Relaxed structures from a DFT study of RhCl(CO) adsorbed on Al/Rh-terminated RhAl(110)

They can include metastable forms and reference structures, such as a clean host or a free molecule. Learned potentials proposed many of the starting structures, and made any amorphous part.

A slab (Al32CClORh33), relaxed in rev-vdW-DF2 with the first 32 atoms held:
68
Lattice="10.3569 0 0 -3.4523 9.7646 0 0 0 22.5" pbc="T T F"
Rh 0.863 1.221 6
Al 3.452 1.221 6
Rh 6.042 1.221 6
Al 8.631 1.221 6
Al 0 3.662 6
Rh 2.589 3.662 6
Al 5.178 3.662 6
Rh 7.768 3.662 6
Rh -0.863 6.103 6
Al 1.726 6.103 6
Rh 4.315 6.103 6
Al 6.905 6.103 6
Al -1.726 8.544 6
Rh 0.863 8.544 6
Al 3.452 8.544 6
Rh 6.042 8.544 6
Al 0 0 8.114
Rh 2.589 0 8.114
Al 5.178 0 8.114
Rh 7.768 0 8.114
Rh -0.863 2.441 8.114
Al 1.726 2.441 8.114
Rh 4.315 2.441 8.114
Al 6.905 2.441 8.114
Al -1.726 4.882 8.114
Rh 0.863 4.882 8.114
Al 3.452 4.882 8.114
Rh 6.042 4.882 8.114
Rh -2.589 7.324 8.114
Al 0 7.324 8.114
Rh 2.589 7.324 8.114
Al 5.179 7.324 8.114
Rh 0.88 1.209 10.193
Rh 6.04 1.218 10.191
Al 8.635 1.227 10.238
Al -0.004 3.655 10.238
Rh 2.589 3.66 10.184
Al 5.183 3.67 10.235
Rh 7.769 3.66 10.177
Rh -0.861 6.106 10.191
Rh 4.288 6.122 10.208
Al 6.898 6.096 10.235
Rh 0.87 8.539 10.205
Rh 6.043 8.544 10.184
Al 3.448 1.212 10.268
Al 1.724 6.098 10.257
Al 3.456 8.547 10.256
Al -1.72 8.551 10.268
Rh 7.795 0.014 12.242
Rh 9.492 2.442 12.244
Rh 4.327 2.477 12.237
Rh 0.858 4.851 12.242
Rh 6.045 4.879 12.241
Rh 7.738 7.301 12.237
Rh 2.515 0.053 12.331
Al 10.335 0.014 12.428
Al 5.212 0.053 12.365
Al 1.706 2.457 12.428
Al 6.924 2.468 12.442
Al 3.476 4.868 12.435
Al 8.611 4.855 12.442
Al -0.04 7.274 12.364
Rh 2.652 7.278 12.364
Al 5.2 7.306 12.436
Rh 0.972 8.465 14.171
C 2.527 7.356 14.467
Cl -0.819 9.731 14.927
O 3.148 6.908 15.36

A slab (Al32CClORh33), relaxed in rev-vdW-DF2 with the first 32 atoms held:
68
Lattice="10.3569 0 0 -3.4523 9.7646 0 0 0 22.5" pbc="T T F"
Rh 0.863 1.221 6
Al 3.452 1.221 6
Rh 6.042 1.221 6
Al 8.631 1.221 6
Al 0 3.662 6
Rh 2.589 3.662 6
Al 5.178 3.662 6
Rh 7.768 3.662 6
Rh -0.863 6.103 6
Al 1.726 6.103 6
Rh 4.315 6.103 6
Al 6.905 6.103 6
Al -1.726 8.544 6
Rh 0.863 8.544 6
Al 3.452 8.544 6
Rh 6.042 8.544 6
Al 0 0 8.114
Rh 2.589 0 8.114
Al 5.178 0 8.114
Rh 7.768 0 8.114
Rh -0.863 2.441 8.114
Al 1.726 2.441 8.114
Rh 4.315 2.441 8.114
Al 6.905 2.441 8.114
Al -1.726 4.882 8.114
Rh 0.863 4.882 8.114
Al 3.452 4.882 8.114
Rh 6.042 4.882 8.114
Rh -2.589 7.324 8.114
Al 0 7.324 8.114
Rh 2.589 7.324 8.114
Al 5.179 7.324 8.114
Rh 0.836 1.24 10.208
Al 3.446 1.214 10.235
Rh 6.044 1.224 10.191
Rh 2.591 3.662 10.184
Rh 7.775 3.657 10.204
Rh -0.865 6.1 10.191
Al 1.731 6.109 10.238
Rh 4.332 6.091 10.193
Rh 0.865 8.543 10.176
Al 3.448 8.538 10.239
Rh 6.042 8.543 10.184
Al -1.722 8.553 10.235
Al 8.629 1.216 10.256
Al 0.004 3.665 10.256
Al 5.185 3.669 10.268
Al 6.9 6.094 10.268
Rh 4.287 2.419 12.237
Rh 0.891 4.897 12.241
Rh 2.588 7.325 12.244
Rh -2.578 7.36 12.237
Rh 4.311 9.735 12.242
Rh -0.859 9.762 12.241
Rh 5.967 4.935 12.331
Rh -0.798 2.398 12.364
Al 1.749 2.424 12.435
Al 6.867 2.392 12.365
Al -1.693 4.937 12.364
Al 3.431 4.896 12.428
Al 5.158 7.34 12.428
Al 0.019 7.351 12.441
Al 1.707 9.738 12.442
Al -3.429 9.752 12.436
Rh 7.879 3.586 14.172
C 9.452 2.502 14.466
Cl 6.085 4.846 14.927
O -0.265 2.08 15.359
